Relaxed structures: amorphous Si80Zr20 oxide

A learned potential made each cell by melting and quenching, and DFT then relaxed it at 0 K.

A cell of the glass, with its volume free (O68Si27Zr7), relaxed in r2SCAN+rVV10:
102
Lattice="11.4085 0 0 0 11.4085 0 0 0 11.4085" pbc="T T T"
O 10.712 0.449 0.098
O 8.471 3.202 0.342
O 2.09 3.931 0.271
O 10.201 7.5 0.319
Si 6.258 8.332 0.27
O 3.846 10.736 0.299
O 1.76 0.973 0.622
Si 3.258 4.934 0.682
O 4.19 1.816 0.863
Si 10.632 6.141 1.016
O 6.464 9.786 0.984
Si 0.245 1.19 1.131
O 11.347 2.781 1.077
Si 3.214 0.527 1.154
O 5.831 7.114 1.244
O 9.274 5.467 1.56
Si 8.526 4.034 1.758
O 0.361 6.543 2.105
O 7.006 4.297 2.241
O 3.656 4.985 2.227
Zr 5.539 5.601 2.463
Si 6.638 10.29 2.527
O 0.033 0.626 2.613
O 2.971 11.282 2.616
O 1.317 8.965 2.944
O 8.253 10.403 2.864
O 9.347 3.339 2.952
O 6.015 0.305 3.102
Si 0.923 7.426 3.347
O 6.021 9.103 3.385
Si 2.316 10.14 3.593
O 2.239 6.642 3.944
Si 0.099 0.443 4.215
O 8.367 1.341 4.155
O 5.365 6.43 4.185
Si 8.741 11.162 4.195
O 3.453 9.342 4.331
O 11.212 7.336 4.539
O 10.256 10.866 4.603
O 1.43 11.053 4.626
Zr 6.354 1.336 4.791
Zr 5.064 8.265 4.841
O 11.263 1.865 4.933
Zr 9.676 3.047 4.852
O 5.63 3.194 4.901
O 10.169 4.935 5.273
Si 2.55 6.04 5.42
O 3.597 4.83 5.486
O 7.724 10.832 5.457
Si 11.034 6.213 5.722
O 6.677 8.483 5.951
Si 4.971 4.145 6.053
O 1.139 5.725 6.135
O 5.224 0.483 6.186
O 3.293 7.291 6.22
O 8.318 2.613 6.412
O 6.068 5.204 6.649
Si 7.523 9.659 6.596
O 4.255 9.496 6.78
O 10.385 6.928 7.019
O 8.997 9.18 7.063
Si 2.941 8.566 7.193
O 1.506 9.257 7.152
O 4.484 3.199 7.285
Si 5.089 10.813 7.374
O 10.505 3.139 7.652
O 7.788 7.015 7.749
O 1.86 3.173 7.79
Si 9.221 7.722 7.779
O 6.612 10.341 7.762
Si 8.861 3.143 7.856
Si 6.996 5.618 7.935
O 0.628 0.97 8.034
O 8.234 4.6 8.132
Si 0.473 2.552 8.336
Si 3.331 3.485 8.394
Zr 0.377 10.502 8.426
O 3.294 8.072 8.722
O 4.294 11.161 8.726
O 3.324 5.062 8.757
O 8.476 2.323 9.184
O 6.035 5.798 9.212
O 9.986 10.924 9.196
O 9.712 8.041 9.285
O 3.714 2.56 9.692
Zr 4.25 6.494 9.723
O 0.36 2.928 9.909
O 1.598 10.131 9.858
Zr 3.568 9.869 10.029
O 5.066 8.437 10.547
O 6.215 2.357 10.603
Si 7.819 2.186 10.664
Si 9.495 11.185 10.714
Si 9.155 8.261 10.803
O 7.605 7.827 10.915
O 8.162 0.648 11.012
Si 4.694 2.7 10.988
Si 0.542 3.706 11.304
O 11.245 5.148 11.299
O 4.643 4.301 11.389
O 3.143 6.376 11.376
O 9.21 9.753 11.353

A cell of the glass, with its volume free (O68Si27Zr7), relaxed in r2SCAN+rVV10:
102
Lattice="11.459 0 0 0 11.459 0 0 0 11.459" pbc="T T T"
Si 6.136 5.46 0.152
O 0.667 7.403 0.321
O 9.76 4.004 0.44
Zr 2.139 11.167 0.363
Zr 10.658 2.202 0.458
O 5.057 4.308 0.509
O 1.993 5.134 0.728
O 0.343 0.311 0.825
O 5.139 1.795 1.189
O 4.097 7.36 1.187
O 0.816 2.845 1.381
O 6.454 6.271 1.531
Si 4.781 3.291 1.729
Zr 10.094 10.817 1.667
O 8.455 9.704 1.816
Si 1.776 4.015 1.868
O 2.853 10.341 2.039
O 3.257 3.448 2.238
Si 5.348 7.255 2.217
O 9.655 1.449 2.43
O 6.004 8.725 2.366
O 5.781 3.638 2.944
Si 7.4 9.305 2.938
O 1.038 4.711 3.149
O 1.93 0.908 3.343
O 11.033 10.601 3.346
Si 2.862 11.06 3.491
O 4.836 6.702 3.638
O 7.014 10.685 3.709
Si 9.37 2.131 3.891
O 8.146 3.18 4.002
O 8.018 8.219 3.982
O 4.389 11.155 4.025
O 10.883 2.814 4.234
Si 6.529 3.094 4.251
Zr 0.313 0.572 4.549
O 6.162 1.556 4.496
Si 0.271 4.249 4.479
Si 5.884 11.446 4.541
O 2.036 10.348 4.788
O 9.327 0.985 5.043
O 10.697 5.358 5.026
O 6.012 3.926 5.538
O 1.372 4.018 5.614
Zr 4.71 7.089 5.55
Si 7.969 8.05 5.597
O 1.494 1.419 5.947
O 3.338 8.403 5.93
O 8.767 6.73 6.065
O 6.428 7.846 6.05
O 6.131 10.963 6.088
Si 2.614 9.787 6.24
O 8.594 9.386 6.25
O 11.077 11.039 6.28
O 3.621 2.983 6.397
Si 9.849 5.601 6.388
Si 2.016 2.818 6.49
O 4.252 5.534 6.62
Si 4.818 4.038 6.662
O 9.155 4.182 6.787
Zr 9.031 11.183 6.786
O 3.636 10.861 6.871
O 1.423 9.562 7.323
Si 5.14 11.116 7.383
O 10.761 6.053 7.651
Si 0.277 10.618 7.723
O 10.271 1.977 7.797
O 5.251 1.176 7.863
O 7.599 2.358 7.871
O 1.389 2.97 7.994
Si 9.041 3.08 7.961
O 5.456 3.759 8.121
O 0.878 0.428 8.523
O 10.33 10.255 8.457
O 8.088 11.386 8.496
Si 0.301 1.949 8.619
Si 6.106 2.345 8.555
O 5.525 10.103 8.553
Si 10.943 6.41 9.213
O 9.169 3.699 9.413
O 11.305 7.985 9.395
O 0.694 5.549 9.882
O 5.911 2.162 10.147
O 0.015 2.287 10.138
O 9.609 6.12 10.106
Si 5.867 9.856 10.124
Zr 8.945 10.51 10.06
O 7.369 9.297 10.289
O 2.846 6.921 10.399
O 5.441 6.468 10.55
O 4.62 8.947 10.62
Si 9.019 4.712 10.667
O 1.503 9.681 10.695
Si 0.247 8.666 10.832
O 3.483 0.885 10.874
O 7.456 4.861 10.969
Si 4.23 7.441 11.024
O 5.84 11.211 11.029
Si 5.063 1.168 11.142
Si 1.562 6.208 11.096
O 9.315 0.517 11.377
O 10.416 9.489 11.385
